Relaxed structures from a DFT study of one impact of a neutral 50 eV Ar atom on Si(100)-(2×1), with one Cl on each dimer atom; incident along the normal, on a line that passes 0.51 Å from Cl 1.9 Å above the top and 0.27 Å from Si at the top

They can include metastable forms, forms that only their symmetry keeps from distorting, and reference structures, such as a clean host or a free molecule. Many lattices were held, and may come from another functional. Learned potentials proposed many of the starting structures, and made any amorphous part.

A slab after an impact (16 Cl, 32 H and 144 Si atoms), relaxed in r2SCAN with the first 64 atoms held:
192
Lattice="10.8715 10.8715 0 -10.8715 10.8715 0 0 0 27.6" pbc="T T F"
H 0.805 0.805 2.004
H 1.913 1.913 2.004
H -1.914 3.522 2
H 3.523 3.523 2.004
H -0.804 4.632 2
H 4.63 4.63 2.004
H -4.63 6.241 2.004
H 0.804 6.24 2
H 6.241 6.241 2.004
H -3.523 7.348 2.004
H 1.914 7.35 2
H 7.348 7.348 2.004
H -7.35 8.958 2
H -1.913 8.959 2.004
H 3.522 8.958 2
H 8.959 8.959 2.004
H -6.24 10.068 2
H -0.805 10.066 2.004
H 4.632 10.068 2
H 10.066 10.066 2.004
H -4.632 11.675 2
H 0.805 11.677 2.004
H 6.24 11.675 2
H -3.522 12.786 2
H 1.913 12.784 2.004
H 7.35 12.786 2
H -1.914 14.393 2
H 3.523 14.395 2.004
H -0.804 15.503 2
H 4.63 15.502 2.004
H 0.804 17.111 2
H 1.914 18.221 2
Si 0 0 2.927
Si -2.718 2.718 2.927
Si 2.718 2.718 2.927
Si -5.436 5.436 2.927
Si 0 5.436 2.927
Si 5.436 5.436 2.927
Si -8.154 8.154 2.927
Si -2.718 8.154 2.927
Si 2.718 8.154 2.927
Si 8.154 8.154 2.927
Si -5.436 10.872 2.927
Si 0 10.872 2.927
Si 5.436 10.872 2.927
Si -2.718 13.589 2.927
Si 2.718 13.589 2.927
Si 0 16.307 2.927
Si -1.359 1.359 4.286
Si -4.077 4.077 4.286
Si 1.359 4.077 4.286
Si -6.795 6.795 4.286
Si -1.359 6.795 4.286
Si 4.077 6.795 4.286
Si -9.513 9.513 4.286
Si -4.077 9.513 4.286
Si 1.359 9.513 4.286
Si 6.795 9.513 4.286
Si -6.795 12.231 4.286
Si -1.359 12.231 4.286
Si 4.077 12.231 4.286
Si -4.077 14.948 4.286
Si 1.359 14.948 4.286
Si -1.359 17.666 4.286
Si -5.55 13.665 5.542
Si -2.706 5.425 5.628
Si -0.008 8.168 5.636
Si 5.437 8.157 5.648
Si -8.126 10.852 5.634
Si 2.723 10.861 5.633
Si 5.452 13.578 5.623
Si -2.728 16.341 5.597
Si 0.017 19.009 5.628
Si 0.011 2.709 5.657
Si 2.693 5.459 5.653
Si -5.415 8.139 5.661
Si -2.725 10.901 5.666
Si 8.166 10.862 5.656
Si 0.008 13.56 5.668
Si 2.736 16.29 5.658
Si -4.26 12.306 6.835
Si -1.329 15.038 6.937
Si -1.358 4.087 7.003
Si 4.052 4.088 7
Si -4.03 6.772 7.008
Si 1.336 6.82 7.014
Si -6.76 9.523 7.016
Si -1.325 9.507 7.046
Si 4.074 9.516 7.009
Si -9.479 12.193 6.985
Si 1.398 12.19 7.042
Si 6.796 12.241 6.998
Si 4.125 14.92 7.002
Si -4.054 17.665 6.992
Si 1.376 17.671 6.999
Si -1.318 20.359 6.989
Si -3.109 14.019 8.014
Si -8.136 8.165 8.349
Si -8.115 13.532 8.343
Si -5.416 16.298 8.337
Si -2.661 18.992 8.341
Si -2.717 2.729 8.36
Si -5.369 5.39 8.364
Si -0.012 5.453 8.37
Si -2.656 8.105 8.386
Si 2.772 8.099 8.372
Si 0.255 10.646 8.424
Si -10.813 10.822 8.353
Si -5.394 10.897 8.379
Si 5.431 10.889 8.352
Si 2.796 13.535 8.362
Si 0.005 16.331 8.371
Cl -2.349 12.192 8.81
Si -1.331 1.332 9.623
Si 1.371 4.035 9.605
Si -6.747 6.788 9.623
Si 6.827 9.504 9.602
Si 1.406 14.918 9.609
Si 4.11 6.739 9.671
Si -3.961 9.516 9.699
Si -4.032 4.061 9.814
Si -1.313 6.79 9.842
Si -9.465 9.49 9.787
Si -6.762 12.212 9.784
Si 4.109 12.197 9.823
Si -4.122 15.019 9.834
Si -1.327 17.669 9.793
Si 1.512 9.342 9.897
Si -0.819 11.672 10.207
Si 0.039 2.676 10.943
Si -5.371 8.131 10.947
Si 5.518 8.111 10.94
Si 8.187 10.836 10.938
Si 2.76 16.29 10.932
Si 2.772 5.315 10.959
Si 0.145 13.582 11.042
Si -2.666 5.414 11.221
Si -8.093 10.829 11.181
Si -5.365 13.515 11.181
Si 5.479 13.56 11.197
Si -2.668 16.312 11.189
Si 0.051 19.006 11.181
Si 0.066 8.077 11.308
Si -2.502 10.456 11.337
Si 2.776 10.829 11.255
Si 1.346 1.371 12.408
Si -1.228 3.969 12.447
Si -6.65 9.422 12.434
Si 9.491 9.548 12.42
Si -3.883 12.069 12.372
Si 6.904 12.123 12.435
Si -1.254 14.857 12.42
Si -6.753 14.971 12.45
Si 4.055 15.004 12.412
Si 1.474 17.578 12.424
Si 1.471 6.597 12.48
Si 6.741 6.807 12.458
Si -4.078 6.862 12.455
Si 4.242 9.414 12.454
Si 1.383 12.265 12.568
Si -1.091 9.269 13.059
Si 3.537 7.326 13.199
Si -0.452 0.467 13.623
Si -2.167 2.171 13.628
Si 2.33 3.116 13.624
Si -5.888 5.917 13.625
Si -7.593 7.628 13.626
Si 7.722 8.593 13.636
Si -2.211 13.095 13.627
Si 0.549 15.783 13.637
Si 0.601 4.785 13.689
Si -4.843 10.338 13.658
Si 6.032 10.314 13.663
Si 2.299 14.106 13.694
Si 5.1 5.778 13.804
Si -3.184 8.571 13.833
Si -0.468 11.442 13.818
Cl 0.281 8.346 14.629
Cl -2.858 13.747 15.477
Cl -8.09 8.108 15.567
Cl -10.834 10.838 15.56
Cl 5.481 10.773 15.594
Cl -5.401 10.922 15.555
Cl -8.04 13.484 15.558
Cl 8.181 13.502 15.567
Cl 2.847 13.721 15.639
Cl 5.408 16.217 15.557
Cl 0.035 16.279 15.568
Cl -2.669 18.959 15.576
Cl 0.138 5.106 15.665
Cl -3.172 7.968 15.811
Cl 0.001 11.474 15.828
